Relaxed structures from a DFT study of these cases:
- an O vacancy with added H near the interface of amorphous Al2O3 on amorphous In3GaZn2O8
- an O vacancy near the interface of amorphous Al2O3 on amorphous In3GaZn2O8

They can include metastable forms and reference structures, such as a clean host or a free molecule. Learned potentials proposed many of the starting structures, and made any amorphous part.

A periodic cell (Al52Ga10HIn30O157Zn20, charge +3), relaxed in r2SCAN:
270
Lattice="11 0 0 0 11 0 0 0 26.1985" pbc="T T T"
O 0.392 10.132 0.201
In 8.368 3.513 0.329
O 7.536 9.434 0.3
In 2.579 3.747 0.555
O 5.644 7.114 0.693
Zn 6.858 0.183 0.802
Zn 3.602 0.415 0.752
Ga 5.786 5.218 1.049
O 9.284 5.198 1.11
In 3.558 7.461 1.101
In 9.409 9.152 1.108
O 6.012 3.187 1.162
O 1.398 7.79 1.203
In 0.156 6.075 1.308
O 3.892 5.204 1.449
Zn 0.046 2.484 1.519
O 3.35 9.711 1.687
O 9.193 2.29 1.792
Zn 1.419 9.795 1.898
O 3.39 2.071 1.976
O 1.106 3.982 2.192
O 5.869 0.121 2.511
O 0.89 0.87 2.499
O 9.364 7.58 2.583
O 8.922 10.522 2.627
In 5.438 2.166 2.813
O 6.562 5.53 2.812
Zn 8.506 5.747 2.797
O 4.113 7.319 3.201
Ga 10.431 0.142 3.443
Zn 4.104 5.025 3.379
Ga 2.35 1.578 3.451
O 0.702 6.527 3.532
In 4.327 9.591 3.516
Zn 8.935 2.675 3.636
O 0.419 9.517 3.665
O 7.222 1.931 4.049
Ga 10.466 7.856 3.993
O 9.523 4.47 4.102
In 0.725 4.467 4.18
In 7.344 10.702 4.189
O 3.344 0.288 4.346
O 4.831 3.509 4.345
In 6.161 6.982 4.333
Zn 2.455 7.118 4.264
O 6.105 9.022 4.351
O 10.071 1.372 4.716
O 1.761 2.65 4.841
O 2.704 5.262 4.772
O 8.099 6.793 5.208
O 2.985 8.662 5.31
Zn 1.247 9.453 5.5
O 8.765 10.019 5.657
In 6.158 2.494 5.758
O 10.739 7.994 5.817
O 6.213 0.387 5.989
In 8.954 5.046 6.037
Zn 4.13 0.299 6.104
In 3.188 3.917 6.217
O 5.21 6.567 6.186
O 0.245 4.883 6.287
Zn 1.101 1.756 6.462
O 4.273 2.179 6.63
In 9.616 0.631 6.656
H 0.086 4.005 6.74
O 7.412 3.801 6.759
In 8.703 8.222 6.78
O 0.737 10.757 6.872
In 4.029 8.059 7.112
O 10.384 2.543 7.222
Zn 0.335 6.657 7.212
Zn 5.989 5.293 7.388
O 4.278 10.123 7.612
O 1.994 2.899 7.74
O 9.407 6.324 7.692
O 1.747 7.823 7.833
O 4.211 4.611 8.044
O 7.079 8.673 7.981
In 6.442 10.725 7.997
O 8.379 0.672 8.323
Ga 0.842 9.509 8.293
In 3.895 2.499 8.723
O 5.943 1.737 8.818
In 7.73 2.836 8.846
O 10.091 9.098 8.753
O 6.795 4.892 9.107
In 0.298 2.977 9.162
O 4.407 7.876 9.2
Zn 8.659 5.578 9.374
O 9.395 3.798 9.725
O 10.975 1.004 9.808
Zn 2.206 7.481 9.81
In 3.953 9.98 9.839
O 3.304 0.944 9.929
O 1.803 9.564 9.852
In 6.543 8.126 9.96
In 4.769 5.2 10.09
O 6.084 10.204 10.126
In 9.195 0.093 10.23
Ga 10.108 8.06 10.348
O 1.789 3.711 10.397
O 8.462 7.204 10.43
O 0.437 6.839 10.524
Zn 1.558 0.389 10.656
O 4.561 3.212 10.695
Zn 5.878 1.554 10.858
O 7.912 1.659 10.862
O 3.131 6.307 11.038
O 5.951 6.487 11.217
O 9.828 9.53 11.506
Ga 2.965 2.808 11.627
In 1.341 5.305 11.834
O 3.696 9.508 11.979
In 9.008 2.937 12.072
Zn 7.799 6.442 12.198
O 2.022 1.337 12.255
In 4.443 7.453 12.335
O 10.756 3.925 12.39
O 5.258 1.229 12.649
O 7.82 4.583 12.595
O 6.209 8.591 12.662
Zn 5.454 10.347 12.822
O 2.869 4.147 12.861
O 9.974 1.305 13.216
Ga 9.886 9.001 13.308
O 8.661 7.612 13.491
Ga 0.784 1.435 13.585
In 2.424 9.456 13.641
O 0.586 8.388 13.691
O 0.803 5.684 13.938
O 3.343 7.519 14.012
Al 10.891 4.225 14.117
Ga 5.862 2.038 14.17
O 7.708 2.416 14.298
O 5.634 3.877 14.268
Al 7.451 4.252 14.295
Zn 3.808 4.49 14.411
In 7.088 8.527 14.591
O 1.305 10.966 14.551
O 0.868 2.885 14.704
O 6.315 10.485 14.66
O 9.389 9.946 14.83
Al 0.703 7.094 14.912
O 9.364 4.515 14.954
In 9.101 1.076 15.205
O 7.227 5.735 15.351
O 3.031 9.396 15.703
O 10.165 7.261 15.831
O 5.23 1.595 15.903
O 4.018 5.787 15.922
Al 8.934 5.969 15.933
Al 3.598 7.647 15.866
O 5.584 7.709 15.947
O 1.87 6.877 16.184
Al 6.104 0.079 16.289
O 2.972 3.538 16.254
Al 9.739 8.963 16.314
Al 1.792 10.536 16.262
Al 5.734 5.883 16.417
Al 1.179 2.651 16.47
O 8.046 8.498 16.619
O 10.338 2.08 16.663
Al 2.332 5.202 16.694
O 7.785 0.428 16.781
O 2.011 1.159 16.868
Al 4.516 2.89 16.936
O 0.261 9.726 16.933
O 0.605 4.314 17.039
O 5.713 4.199 17.226
Al 9.749 3.579 17.441
O 5.466 9.872 17.403
O 8.861 5.159 17.503
Al 6.513 8.306 17.497
O 8.012 2.89 17.85
O 3.812 7.779 17.852
O 6.6 6.436 17.975
Al 7.245 4.47 18.12
O 2.562 10.278 18.211
Al 7.892 1.231 18.354
O 4.179 2.036 18.426
O 2.514 5.321 18.44
Al 4.06 9.427 18.358
Al 2.514 1.149 18.697
Al 0.804 9.629 18.672
O 1.393 2.581 18.82
Al 2.684 6.979 18.945
Al 1.096 4.381 19.101
O 6.452 0.617 19.197
O 10.16 3.506 19.235
O 1.302 8.012 19.171
O 6.81 8.584 19.254
O 10.128 9.105 19.289
O 9.303 0.895 19.381
O 0.023 5.752 19.52
O 0.76 0.211 19.577
Al 10.863 1.862 19.565
Al 7.202 6.854 19.691
Al 5.039 1.567 19.938
O 7.485 4.764 19.879
Al 10.649 7.457 19.936
Al 9.409 5.061 20.029
O 8.906 6.834 20.065
O 4.516 9.396 20.153
Al 6.37 10.025 20.31
Al 9.464 10.367 20.285
O 3.337 0.902 20.396
O 3.434 6.809 20.526
O 5.876 2.874 20.93
O 1.875 4.309 20.872
O 5.926 6.433 20.876
O 7.961 10.223 21.11
O 0.429 1.912 21.303
Al 6.109 4.683 21.291
Al 4.81 7.803 21.278
O 5.543 0.395 21.425
Al 0.938 0.196 21.458
Al 3.778 10.515 21.497
Al 2.956 5.513 21.61
O 2.073 9.846 21.586
O 9.752 4.7 21.746
O 0.143 7.452 21.653
O 10.401 10.412 21.765
O 6.15 8.796 21.989
Al 1.417 3.096 22.064
Al 6.429 1.745 22.239
O 4.371 4.608 22.209
Al 1.707 8.16 22.403
Al 0.16 5.777 22.544
O 3.633 8.267 22.597
O 8.125 2.146 22.71
Al 7.577 9.494 22.666
O 7.153 4.787 22.814
O 1.932 6.327 22.78
Al 8.709 3.877 22.908
O 2.799 2.402 22.985
O 0.709 4.073 23.278
O 3.954 10.895 23.344
O 0.998 0.421 23.488
Al 4.151 3.419 23.505
O 9.011 8.856 23.507
Al 10.475 9.988 23.454
O 5.594 2.384 23.686
O 7.044 10.948 23.675
Al 2.639 0.884 23.899
O 0.754 8.795 23.901
O 10.209 5.973 24.029
Al 8.334 1.181 24.234
Al 6.588 5.708 24.237
O 5.04 6.402 24.176
Al 4.138 7.852 24.212
Al 5.383 10.724 24.372
Al 9.336 7.375 24.492
O 9.794 0.275 24.595
O 9.283 3.576 24.57
Al 10.99 4.137 24.854
O 7.62 7.048 24.857
O 5.371 9.033 24.863
Al 0.481 0.725 25.332
O 4.047 3.405 25.295
O 2.832 8.028 25.373
O 2.317 0.819 25.599
Al 5.722 2.594 25.585
O 6.622 4.553 25.586
O 7.472 1.756 25.677
Al 1.052 8.453 25.651
O 5.198 0.743 25.838
O 0.34 2.476 25.782
Al 6.568 8.139 25.822
O 1.101 5.039 25.93
O 10.275 7.803 25.943

A periodic cell (Al52Ga10HIn30O157Zn20, net moment 1 μB), relaxed in r2SCAN:
270
Lattice="11 0 0 0 11 0 0 0 26.1985" pbc="T T T"
O 7.577 9.454 0.248
O 0.373 10.06 0.171
In 8.287 3.54 0.442
In 2.62 3.755 0.606
O 5.606 7.166 0.649
Zn 3.631 0.381 0.74
Zn 6.945 0.21 0.77
Ga 5.793 5.283 1.043
O 6.045 3.205 1.122
O 9.246 5.208 1.148
In 3.523 7.475 1.119
O 1.349 7.734 1.149
In 9.418 9.076 1.106
In 0.159 5.992 1.345
O 3.907 5.23 1.438
Zn 0.047 2.463 1.579
O 3.34 9.689 1.676
O 9.19 2.3 1.834
O 3.388 2.054 1.904
Zn 1.415 9.76 1.894
O 1.096 3.998 2.193
O 5.907 0.08 2.438
O 0.896 0.839 2.459
O 9.401 7.543 2.584
O 8.934 10.493 2.6
In 5.511 2.095 2.745
O 6.561 5.564 2.79
Zn 8.513 5.74 2.893
O 4.12 7.347 3.191
Ga 10.437 0.119 3.427
Ga 2.369 1.587 3.411
Zn 4.195 4.981 3.392
O 0.748 6.522 3.538
In 4.317 9.558 3.539
O 0.421 9.492 3.641
Zn 8.941 2.659 3.709
Ga 10.49 7.82 4.015
O 7.243 1.884 4.096
O 4.881 3.399 4.177
In 0.763 4.477 4.237
O 9.557 4.455 4.173
In 7.355 10.699 4.223
O 3.296 0.259 4.327
Zn 2.523 7.073 4.333
O 6.132 9.02 4.324
In 6.175 6.98 4.407
O 10.096 1.341 4.714
O 2.824 5.215 4.738
O 1.704 2.587 4.805
O 8.133 6.769 5.235
O 3.02 8.663 5.337
Zn 1.273 9.436 5.461
In 5.996 2.521 5.736
O 8.733 10.028 5.729
O 10.77 8.017 5.831
O 6.081 0.405 5.966
Zn 4.088 0.321 6.105
In 8.932 4.967 6.11
O 5.197 6.618 6.257
Zn 1.607 1.458 6.383
O 0.636 4.847 6.354
In 2.76 4.151 6.513
O 4.015 2.286 6.564
In 9.684 0.661 6.651
H 10.754 3.329 6.743
O 7.248 3.838 6.743
In 8.733 8.216 6.859
O 0.753 10.736 6.879
Zn 0.409 6.591 7.12
O 10.051 2.815 7.206
In 4.037 8.098 7.208
Zn 5.89 5.258 7.4
O 9.454 6.261 7.684
O 4.214 10.187 7.659
O 1.806 2.68 7.838
O 1.83 7.759 7.853
In 6.43 10.774 7.982
O 7.092 8.737 8.084
O 8.346 0.817 8.218
O 4.078 4.646 8.151
Ga 0.874 9.396 8.248
O 5.866 1.772 8.714
In 3.852 2.489 8.706
O 10.152 8.922 8.682
In 7.679 2.865 8.814
O 6.759 4.893 9.125
In 0.205 3.01 9.198
O 4.398 7.98 9.341
Zn 8.613 5.629 9.355
O 9.346 3.851 9.81
Zn 2.276 7.432 9.836
O 1.76 9.585 9.844
O 10.743 1.086 9.886
In 3.868 10.071 9.87
O 3.157 1.044 10.021
In 6.613 8.312 10.134
In 4.825 5.174 10.173
O 5.954 10.394 10.175
In 8.977 0.018 10.259
O 1.744 3.685 10.421
Ga 10.195 8.046 10.375
O 8.521 7.213 10.486
Zn 1.334 0.367 10.621
O 0.527 6.815 10.602
O 4.56 3.178 10.698
Zn 5.842 1.545 10.845
O 7.804 1.782 10.841
O 3.184 6.256 11.116
O 6.012 6.496 11.281
Ga 2.93 2.661 11.557
O 10.097 9.488 11.574
In 1.383 5.248 11.877
In 9.055 2.986 11.955
O 3.678 9.523 12.02
O 1.913 1.242 12.247
Zn 7.849 6.389 12.197
In 4.472 7.493 12.311
O 10.739 3.986 12.489
O 6.266 8.688 12.571
O 5.174 1.264 12.688
O 7.901 4.567 12.729
Zn 5.426 10.395 12.79
O 2.84 3.982 12.857
O 9.923 1.37 13.266
Ga 9.936 8.929 13.317
O 8.667 7.564 13.541
Ga 0.742 1.398 13.604
In 2.398 9.433 13.645
O 0.611 8.319 13.805
O 3.396 7.52 14.015
O 0.902 5.602 14.088
Ga 5.817 2.026 14.2
Al 10.917 4.181 14.22
O 5.602 3.873 14.299
Al 7.408 4.187 14.362
Zn 3.765 4.452 14.372
O 7.642 2.391 14.455
In 7.11 8.562 14.548
O 1.259 10.923 14.573
O 6.286 10.477 14.666
O 0.887 2.819 14.752
O 9.378 9.905 14.825
Al 0.722 7.04 15.004
In 9.104 1.058 15.215
O 9.462 4.419 15.232
O 7.256 5.652 15.425
O 3.046 9.386 15.715
O 5.209 1.57 15.944
O 4.016 5.761 15.897
O 10.183 7.228 15.906
Al 3.621 7.637 15.85
O 5.606 7.68 15.914
Al 8.929 5.973 16.029
Al 6.105 0.067 16.298
O 2.979 3.514 16.278
O 1.908 6.892 16.259
Al 9.742 8.946 16.315
Al 1.792 10.513 16.255
Al 5.722 5.855 16.413
Al 1.21 2.617 16.517
O 8.055 8.448 16.616
O 10.366 2.028 16.708
Al 2.356 5.186 16.688
O 7.795 0.384 16.785
O 2.055 1.121 16.872
O 0.265 9.712 16.935
Al 4.506 2.869 16.963
O 0.635 4.314 17.024
Al 9.749 3.608 17.3
O 5.684 4.188 17.257
O 5.471 9.844 17.392
Al 6.511 8.279 17.478
O 8.864 5.197 17.626
O 8.007 2.898 17.771
O 3.849 7.75 17.858
O 6.573 6.427 17.973
Al 7.226 4.455 18.124
O 2.573 10.252 18.232
Al 7.894 1.247 18.324
Al 4.067 9.402 18.347
O 2.535 5.298 18.441
O 4.176 2.032 18.461
Al 2.521 1.127 18.707
Al 0.814 9.624 18.666
O 1.411 2.576 18.77
Al 2.683 6.964 18.928
O 10.177 3.506 19.135
Al 1.075 4.378 19.051
O 6.447 0.634 19.158
O 1.306 8.008 19.155
O 6.804 8.577 19.237
O 10.127 9.11 19.268
O 9.296 0.904 19.355
O 0.027 5.773 19.436
O 0.759 0.219 19.539
Al 10.855 1.87 19.498
Al 7.184 6.847 19.685
O 7.456 4.752 19.873
Al 9.405 5.057 19.889
Al 10.636 7.454 19.897
Al 5.048 1.574 19.97
O 8.895 6.831 20.018
O 4.511 9.388 20.139
Al 6.359 10.03 20.276
Al 9.457 10.377 20.253
O 3.31 0.909 20.417
O 3.407 6.811 20.531
O 1.831 4.32 20.867
O 5.91 6.431 20.87
O 5.89 2.858 20.966
O 7.949 10.241 21.065
O 0.423 1.918 21.246
Al 6.121 4.669 21.299
Al 4.801 7.799 21.284
Al 0.94 0.206 21.432
O 5.542 0.394 21.38
O 2.057 9.831 21.539
Al 3.77 10.505 21.478
O 9.799 4.669 21.592
Al 2.922 5.514 21.611
O 0.119 7.455 21.612
O 10.395 10.426 21.728
O 6.142 8.816 21.974
Al 1.368 3.105 22.05
O 4.349 4.61 22.192
Al 6.503 1.697 22.287
Al 1.676 8.159 22.374
Al 0.079 5.769 22.483
O 3.602 8.272 22.584
O 8.167 2.299 22.675
Al 7.539 9.591 22.65
O 7.164 4.868 22.812
O 1.858 6.306 22.775
Al 8.799 4.102 22.94
O 2.757 2.44 22.995
O 0.602 4.042 23.281
O 3.961 10.921 23.295
O 1.009 0.424 23.424
Al 10.437 10.011 23.42
Al 4.146 3.425 23.492
O 8.963 8.914 23.474
O 7.012 0.097 23.558
O 5.593 2.409 23.672
O 9.818 5.902 23.76
Al 2.638 0.885 23.864
O 0.716 8.798 23.856
O 4.989 6.432 24.12
Al 6.544 5.765 24.223
Al 4.122 7.902 24.208
Al 8.551 1.53 24.255
Al 5.399 10.797 24.333
Al 9.241 7.391 24.412
O 9.821 0.329 24.555
O 9.314 3.388 24.59
O 7.544 7.118 24.829
O 5.366 9.096 24.822
Al 0.058 3.844 24.914
Al 0.52 0.611 25.343
O 4.04 3.415 25.28
O 2.805 8.037 25.349
O 2.343 0.685 25.549
Al 5.722 2.604 25.563
O 6.62 4.612 25.565
Al 1.014 8.405 25.614
O 7.491 1.793 25.667
O 5.21 0.775 25.811
O 0.39 2.33 25.83
O 10.246 7.741 25.831
Al 6.54 8.206 25.815
O 1.036 4.939 25.897

A periodic cell (Al52Ga10HIn30O157Zn20, net moment 1 μB), relaxed in r2SCAN:
270
Lattice="11 0 0 0 11 0 0 0 26.1985" pbc="T T T"
O 0.349 10.154 0.202
O 7.55 9.525 0.267
In 8.255 3.537 0.42
In 2.567 3.853 0.58
O 5.584 7.201 0.622
Zn 6.864 0.258 0.83
Zn 3.571 0.447 0.777
O 9.215 5.258 0.933
Ga 5.749 5.313 1.043
In 3.509 7.542 1.101
O 1.356 7.832 1.135
In 9.416 9.22 1.098
O 5.997 3.23 1.169
In 0.074 6.158 1.263
O 3.879 5.283 1.434
Zn 0.045 2.521 1.58
O 3.288 9.763 1.721
O 9.191 2.318 1.799
O 3.315 2.13 1.919
Zn 1.356 9.77 1.978
O 1.038 4.12 2.104
O 9.439 7.581 2.416
O 5.841 0.17 2.485
O 0.848 0.905 2.544
Zn 8.492 5.783 2.665
O 8.897 10.588 2.652
In 5.362 2.195 2.84
O 6.552 5.65 2.765
O 3.99 7.377 3.161
Zn 4.175 5.247 3.435
Ga 10.386 0.198 3.535
Ga 2.339 1.612 3.454
O 0.641 6.683 3.519
In 4.343 9.572 3.543
Zn 8.911 2.729 3.659
O 0.299 9.541 3.693
O 9.52 4.548 3.919
O 7.197 1.974 4.015
In 0.758 4.664 4.094
Ga 10.236 7.839 4.101
O 6.193 8.957 4.197
In 7.32 10.728 4.234
O 3.461 0.405 4.285
O 4.743 3.574 4.291
Zn 2.374 7.258 4.283
In 6.425 6.924 4.535
O 1.757 2.808 4.727
O 10.096 1.473 4.82
O 2.718 5.415 4.817
O 8.548 7.103 5.006
O 2.976 8.811 5.297
Zn 1.199 9.538 5.493
O 8.823 10.038 5.668
In 6.283 2.703 5.753
O 7.01 4.778 5.767
In 9.045 5.148 5.916
O 10.877 8.029 5.893
O 6.207 0.411 5.966
Zn 4.171 0.398 6.086
In 3.189 3.914 6.134
O 0.175 4.812 6.141
Zn 0.517 2.708 6.236
O 5.206 6.797 6.23
O 4.385 2.277 6.618
In 9.751 0.522 6.783
In 8.896 8.294 6.923
H 7.681 2.648 6.965
O 0.713 10.638 7.005
Zn 0.466 6.5 7.062
In 3.947 8.148 7.133
Zn 5.939 5.369 7.312
O 10.087 2.468 7.482
O 4.269 10.206 7.641
O 1.927 2.927 7.66
O 9.453 6.308 7.674
O 1.812 7.679 7.881
O 4.196 4.636 8.039
O 7.123 8.648 7.961
In 6.444 10.706 7.972
Ga 0.881 9.338 8.291
O 8.417 0.423 8.432
In 3.883 2.486 8.666
In 7.849 2.642 8.831
O 10.135 8.961 8.819
O 5.93 1.641 8.894
O 6.858 4.726 8.927
In 0.32 2.943 9.168
O 4.395 7.919 9.244
Zn 8.648 5.499 9.272
Zn 2.284 7.405 9.844
O 9.404 3.769 9.856
In 6.559 8.081 9.904
O 1.829 9.52 9.866
In 3.964 10.03 9.851
O 3.229 1.001 9.966
In 4.835 5.138 10.029
O 10.866 1.092 10.096
O 6.098 10.135 10.194
In 9.157 10.989 10.347
O 1.788 3.647 10.431
O 8.488 7.097 10.434
Ga 10.143 7.933 10.395
Zn 1.492 0.319 10.649
O 4.58 3.183 10.683
O 0.531 6.804 10.668
Zn 5.9 1.591 10.876
O 7.918 1.628 10.922
O 3.202 6.208 11.075
O 6.006 6.419 11.175
Ga 2.981 2.676 11.572
O 9.848 9.413 11.567
In 1.41 5.223 11.893
In 9.123 2.961 11.961
O 3.74 9.474 11.992
Zn 7.824 6.372 12.187
O 2.046 1.22 12.288
In 4.479 7.408 12.299
O 10.794 3.953 12.52
O 5.287 1.179 12.663
O 7.924 4.536 12.714
O 6.248 8.508 12.693
Zn 5.528 10.291 12.737
O 2.874 3.981 12.876
O 9.988 1.316 13.262
Ga 9.92 8.889 13.349
Ga 0.809 1.39 13.599
O 8.691 7.499 13.561
In 2.454 9.424 13.628
O 0.626 8.316 13.747
O 3.391 7.496 14.006
O 0.928 5.594 14.095
Ga 5.88 1.959 14.193
Al 10.952 4.171 14.248
O 5.636 3.809 14.285
O 7.698 2.363 14.45
Al 7.439 4.16 14.355
Zn 3.805 4.403 14.4
In 7.121 8.5 14.593
O 1.296 10.896 14.562
O 6.351 10.457 14.658
O 0.909 2.796 14.771
O 9.397 9.878 14.847
Al 0.752 7.05 14.98
In 9.154 1.035 15.222
O 9.473 4.411 15.227
O 7.261 5.635 15.415
O 3.077 9.372 15.706
Al 3.636 7.621 15.848
O 5.242 1.54 15.938
O 4.032 5.745 15.895
O 10.212 7.222 15.892
O 5.613 7.659 15.94
Al 8.942 5.973 16.014
Al 6.144 0.04 16.291
O 3 3.503 16.285
O 1.925 6.893 16.25
Al 9.762 8.926 16.339
Al 1.82 10.494 16.252
Al 5.734 5.836 16.423
Al 1.228 2.608 16.544
O 8.076 8.401 16.636
O 10.383 2.024 16.728
Al 2.365 5.181 16.684
O 7.827 0.367 16.795
O 2.071 1.104 16.868
O 0.287 9.7 16.936
Al 4.53 2.843 16.957
O 0.645 4.318 17.01
Al 9.758 3.611 17.302
O 5.701 4.168 17.256
O 5.496 9.83 17.392
Al 6.52 8.258 17.497
O 8.87 5.197 17.614
O 8.02 2.893 17.778
O 3.86 7.744 17.862
O 6.578 6.407 17.987
Al 7.24 4.45 18.132
O 2.588 10.239 18.226
Al 7.902 1.242 18.329
Al 4.086 9.397 18.347
O 2.538 5.302 18.438
O 4.184 2.012 18.454
Al 2.526 1.114 18.707
O 1.42 2.581 18.742
Al 0.829 9.625 18.671
Al 2.692 6.966 18.933
O 10.189 3.515 19.14
Al 1.085 4.384 19.059
O 6.456 0.629 19.167
O 1.312 8.007 19.164
O 6.813 8.567 19.249
O 10.136 9.117 19.271
O 9.306 0.904 19.358
O 0.78 0.231 19.525
Al 10.862 1.873 19.48
O 0.035 5.776 19.452
Al 7.192 6.836 19.698
O 7.466 4.747 19.883
Al 9.413 5.061 19.907
Al 10.643 7.46 19.908
Al 5.045 1.564 19.97
O 8.903 6.833 20.018
O 4.518 9.388 20.139
Al 6.362 10.023 20.289
Al 9.453 10.379 20.26
O 3.312 0.902 20.417
O 3.419 6.813 20.533
O 1.839 4.324 20.863
O 5.914 6.429 20.876
O 5.87 2.861 20.967
O 7.95 10.248 21.078
O 0.425 1.938 21.227
Al 6.104 4.67 21.31
Al 4.809 7.801 21.291
Al 0.941 0.228 21.427
O 5.535 0.388 21.388
O 2.045 9.847 21.537
Al 3.765 10.494 21.492
O 9.777 4.694 21.622
Al 2.92 5.524 21.615
O 0.111 7.473 21.625
O 10.397 10.449 21.725
O 6.152 8.818 21.974
Al 1.36 3.12 22.054
O 4.344 4.62 22.198
Al 6.466 1.699 22.291
Al 1.67 8.185 22.381
Al 0.082 5.791 22.51
O 3.608 8.32 22.571
O 8.137 2.281 22.651
Al 7.535 9.605 22.668
O 7.152 4.867 22.822
O 1.868 6.337 22.771
Al 8.752 4.04 22.905
O 2.75 2.451 22.986
O 0.607 4.072 23.276
O 3.948 10.94 23.311
O 0.988 0.464 23.42
Al 10.439 10.058 23.426
Al 4.128 3.437 23.498
O 8.967 8.946 23.489
O 7.004 0.12 23.574
O 5.566 2.411 23.686
O 9.896 5.942 23.836
Al 2.62 0.907 23.869
O 0.724 8.852 23.857
O 5 6.479 24.079
Al 6.543 5.788 24.232
Al 4.137 7.949 24.198
Al 8.494 1.524 24.254
Al 9.257 7.424 24.438
Al 5.384 10.84 24.36
O 9.804 0.371 24.562
O 9.277 3.399 24.553
O 7.553 7.14 24.843
O 5.384 9.132 24.815
Al 10.997 3.97 24.902
O 4.004 3.449 25.282
O 2.817 8.115 25.334
Al 0.491 0.703 25.351
O 2.31 0.74 25.554
Al 5.677 2.639 25.596
O 6.562 4.621 25.57
Al 1.024 8.502 25.616
O 7.443 1.817 25.669
O 5.163 0.808 25.839
O 0.378 2.434 25.821
O 10.257 7.835 25.838
Al 6.551 8.245 25.824
O 1.016 5.063 25.855
